Relaxed crystal structures

Rb2FeF5 (Pnma), relaxed in r2SCAN+U:
{"group": "Pnma", "cell": {"a": 7.53, "b": 5.815, "c": 11.998}, "sites": [["Rb", "4c", 0.0146, 0.25, 0.2231], ["Rb", "4c", 0.3451, 0.25, 0.9156], ["Fe", "4c", 0.336, 0.25, 0.564], ["F", "4a", 0, 0, 0], ["F", "4c", 0.2179, 0.25, 0.4207], ["F", "4c", 0.4859, 0.25, 0.6911], ["F", "8d", 0.1886, 0.0105, 0.6183]]}

LiFe2F6 (C2), relaxed in r2SCAN+U:
{"group": "C2", "cell": {"a": 15.249, "b": 8.888, "c": 4.518, "beta": 90.61}, "sites": [["Li", "2a", 0, 0, 0], ["Li", "4c", 0.1808, 0.5393, 0.9948], ["Fe", "2a", 0, 0.3592, 0], ["Fe", "2b", 0, 0.6708, 0.5], ["Fe", "4c", 0.1571, 0.1992, 0.5039], ["Fe", "4c", 0.1667, 0.8615, 0.4972], ["F", "4c", 0.0531, 0.839, 0.2678], ["F", "4c", 0.055, 0.5281, 0.242], ["F", "4c", 0.0562, 0.1911, 0.2426], ["F", "4c", 0.1072, 0.0353, 0.7329], ["F", "4c", 0.1071, 0.6836, 0.7313], ["F", "4c", 0.1138, 0.3573, 0.7533], ["F", "4c", 0.2135, 0.0435, 0.2587], ["F", "4c", 0.2188, 0.3566, 0.2751], ["F", "4c", 0.2335, 0.6932, 0.2639]]}

LiFe2F6 (P321), relaxed in r2SCAN+U:
{"group": "P321", "cell": {"a": 8.768, "c": 4.616}, "sites": [["Li", "3e", 0.3676, 0, 0], ["Fe", "1a", 0, 0, 0], ["Fe", "2d", "1/3", "2/3", 0.502], ["Fe", "3f", 0.6917, 0, 0.5], ["F", "6g", 0.0981, 0.2143, 0.7723], ["F", "6g", 0.4189, 0.54, 0.7405], ["F", "6g", 0.2107, 0.4521, 0.2759]]}

NaFe2F6 (P321), relaxed in r2SCAN+U:
{"group": "P321", "cell": {"a": 8.966, "c": 4.932}, "sites": [["Na", "3e", 0.3706, 0, 0], ["Fe", "1a", 0, 0, 0], ["Fe", "2d", "1/3", "2/3", 0.5018], ["Fe", "3f", 0.7, 0, 0.5], ["F", "6g", 0.1017, 0.205, 0.7737], ["F", "6g", 0.4001, 0.5284, 0.7213], ["F", "6g", 0.2201, 0.4554, 0.2923]]}

Na2Fe7F18 (P1), relaxed in r2SCAN+U:
{"group": "P1", "cell": {"a": 4.619, "b": 9.194, "c": 9.234, "alpha": 60.38, "beta": 89.89, "gamma": 89.66}, "sites": [["Na", "1a", 0, 0, 0], ["Na", "1a", 0.0075, 0.3254, 0.3318], ["Fe", "1a", 0.0053, 0.6645, 0.6654], ["Fe", "1a", 0.5001, 0.6615, 0.9979], ["Fe", "1a", 0.5016, 0.6669, 0.3274], ["Fe", "1a", 0.5028, 0.325, 0.0007], ["Fe", "1a", 0.5052, 0.9926, 0.3361], ["Fe", "1a", 0.5081, 0.9993, 0.6647], ["Fe", "1a", 0.5117, 0.337, 0.6657], ["F", "1a", 0.2631, 0.765, 0.454], ["F", "1a", 0.2673, 0.7635, 0.7902], ["F", "1a", 0.2696, 0.4512, 0.7637], ["F", "1a", 0.2699, 0.7595, 0.102], ["F", "1a", 0.2727, 0.4627, 0.0868], ["F", "1a", 0.2781, 0.0829, 0.461], ["F", "1a", 0.2793, 0.1181, 0.1099], ["F", "1a", 0.286, 0.1356, 0.7611], ["F", "1a", 0.2919, 0.4477, 0.4566], ["F", "1a", 0.7194, 0.8697, 0.8822], ["F", "1a", 0.7293, 0.8728, 0.2388], ["F", "1a", 0.732, 0.5546, 0.8906], ["F", "1a", 0.7329, 0.2125, 0.2154], ["F", "1a", 0.7334, 0.5694, 0.1962], ["F", "1a", 0.7379, 0.2248, 0.5733], ["F", "1a", 0.7446, 0.5431, 0.562], ["F", "1a", 0.748, 0.8662, 0.5699], ["F", "1a", 0.75, 0.2509, 0.8618]]}

LiFe2F6 (P3), relaxed in r2SCAN+U:
{"group": "P3", "cell": {"a": 8.784, "c": 4.603}, "sites": [["Li", "3d", -0.0013, 0.3667, 0], ["Fe", "1a", 0, 0, 0.9997], ["Fe", "1b", "1/3", "2/3", 0.4984], ["Fe", "1c", "2/3", "1/3", 0.5001], ["Fe", "3d", 0.3099, 0.3071, 0.5054], ["F", "3d", 0.0928, 0.213, 0.7764], ["F", "3d", 0.2118, 0.1031, 0.238], ["F", "3d", 0.1202, 0.5824, 0.7374], ["F", "3d", 0.5475, 0.4272, 0.2664], ["F", "3d", 0.2126, 0.4521, 0.2769], ["F", "3d", 0.4538, 0.2156, 0.7362]]}

CuFe2F8 (C2/m), relaxed in r2SCAN+U:
{"group": "C2/m", "cell": {"a": 9.66, "b": 6.065, "c": 4.896, "beta": 96.93}, "sites": [["Cu", "2a", 0, 0, 0], ["Fe", "4f", 0.25, 0.25, 0.5], ["F", "4i", 0.1709, 0, 0.6974], ["F", "4i", 0.6598, 0, 0.6571], ["F", "8j", 0.0986, 0.2221, 0.2153]]}

NaFe2F6 (C2), relaxed in r2SCAN+U:
{"group": "C2", "cell": {"a": 10.55, "b": 18.195, "c": 4.783, "beta": 90.23}, "sites": [["Na", "2a", 0, 0, 0], ["Na", "2a", 0, 0.4933, 0], ["Na", "4c", 0.236, 0.2562, 0.0014], ["Fe", "2a", 0, 0.6678, 0], ["Fe", "2b", 0, 0.1637, 0.5], ["Fe", "2b", 0, 0.3362, 0.5], ["Fe", "2b", 0, 0.8235, 0.5], ["Fe", "4c", 0.2344, 0.5905, 0.499], ["Fe", "4c", 0.2418, 0.92, 0.4935], ["F", "4c", 0.0642, 0.2545, 0.7216], ["F", "4c", 0.0715, 0.7499, 0.7495], ["F", "4c", 0.0777, 0.9033, 0.7232], ["F", "4c", 0.0861, 0.4075, 0.7287], ["F", "4c", 0.09, 0.5925, 0.75], ["F", "4c", 0.1038, 0.0872, 0.7141], ["F", "4c", 0.1561, 0.3433, 0.2838], ["F", "4c", 0.1559, 0.8318, 0.2887], ["F", "4c", 0.1637, 0.6623, 0.2487], ["F", "4c", 0.1692, 0.5078, 0.2916], ["F", "4c", 0.1738, 0.1627, 0.285], ["F", "4c", 0.1857, 0.0088, 0.2776]]}
